Relaxed crystal structures

PbFeO2F (Imma), relaxed in r2SCAN:
{"group": "Imma", "cell": {"a": 5.563, "b": 8.119, "c": 5.608}, "sites": [["Pb", "4e", 0, 0.25, 0.4647], ["Fe", "4a", 0, 0, 0], ["O", "8g", 0.25, 0.0439, 0.25], ["F", "4e", 0, 0.25, 0.9419]]}

Fe3O4F (C2/c), relaxed in r2SCAN:
{"group": "C2/c", "cell": {"a": 10.004, "b": 5.181, "c": 7.084, "beta": 112.34}, "sites": [["Fe", "4a", 0, 0, 0], ["Fe", "8f", 0.136, 0.5434, 0.2197], ["O", "8f", 0.192, 0.132, 0.6526], ["O", "8f", 0.0791, 0.6583, 0.4454], ["F", "4e", 0, 0.187, 0.25]]}

CsFe2O3F (P6322), relaxed in r2SCAN:
{"group": "P6_322", "cell": {"a": 5.713, "c": 9.436}, "sites": [["Cs", "2b", 0, 0, 0.25], ["Fe", "4f", "1/3", "2/3", 0.0407], ["O", "6g", 0.3884, 0, 0], ["F", "2c", "1/3", "2/3", 0.25]]}

Cs2Fe2O3F2 (R32), relaxed in r2SCAN:
{"group": "R32", "cell": {"a": 5.671, "c": 22.622}, "sites": [["Cs", "6c", 0, 0, 0.0956], ["Fe", "6c", 0, 0, 0.3124], ["F", "6c", 0, 0, 0.227], ["O", "9d", 0.3879, 0, 0]]}

Cs4Fe4O7F2 (P321), relaxed in r2SCAN:
{"group": "P321", "cell": {"a": 5.829, "c": 12.328}, "sites": [["Cs", "2d", "2/3", "1/3", 0.0541], ["Cs", "2d", "2/3", "1/3", 0.3677], ["Fe", "2c", 0, 0, 0.1506], ["Fe", "2d", "1/3", "2/3", 0.2402], ["O", "1a", 0, 0, 0], ["O", "6g", 0.2506, 0.3352, 0.1965], ["F", "2d", "1/3", "2/3", 0.3967]]}

Rb4Fe4O7F2 (P321), relaxed in r2SCAN:
{"group": "P321", "cell": {"a": 5.635, "c": 11.976}, "sites": [["Rb", "2d", "2/3", "1/3", 0.0466], ["Rb", "2d", "2/3", "1/3", 0.3673], ["Fe", "2c", 0, 0, 0.1545], ["Fe", "2d", "1/3", "2/3", 0.2444], ["O", "1a", 0, 0, 0], ["O", "6g", 0.2862, 0.3367, 0.1987], ["F", "2d", "1/3", "2/3", 0.4047]]}
